Relaxed crystal structures

Ni3In2Ga (P6/mmm), relaxed in r2SCAN+rVV10:
{"group": "P6/mmm", "cell": {"a": 5.015, "c": 4.376}, "sites": [["Ni", "3f", 0.5, 0, 0], ["Ga", "1a", 0, 0, 0], ["In", "2d", "1/3", "2/3", 0.5]]}

Ni3In2Pb (P6/mmm), relaxed in r2SCAN+rVV10:
{"group": "P6/mmm", "cell": {"a": 5.242, "c": 4.346}, "sites": [["Ni", "3f", 0.5, 0, 0], ["Pb", "1a", 0, 0, 0], ["In", "2d", "1/3", "2/3", 0.5]]}

Ni3CdIn2 (P6/mmm), relaxed in r2SCAN+rVV10:
{"group": "P6/mmm", "cell": {"a": 5.217, "c": 4.268}, "sites": [["Ni", "3f", 0.5, 0, 0], ["Cd", "1a", 0, 0, 0], ["In", "2d", "1/3", "2/3", 0.5]]}

Ni3TlIn2 (P6/mmm), relaxed in r2SCAN+rVV10:
{"group": "P6/mmm", "cell": {"a": 5.255, "c": 4.295}, "sites": [["Ni", "3f", 0.5, 0, 0], ["Tl", "1a", 0, 0, 0], ["In", "2d", "1/3", "2/3", 0.5]]}

NiGa (P6/mmm), relaxed in r2SCAN+rVV10:
{"group": "P6/mmm", "cell": {"a": 4.894, "c": 3.973}, "sites": [["Ni", "3f", 0.5, 0, 0], ["Ga", "1a", 0, 0, 0], ["Ga", "2d", "1/3", "2/3", 0.5]]}
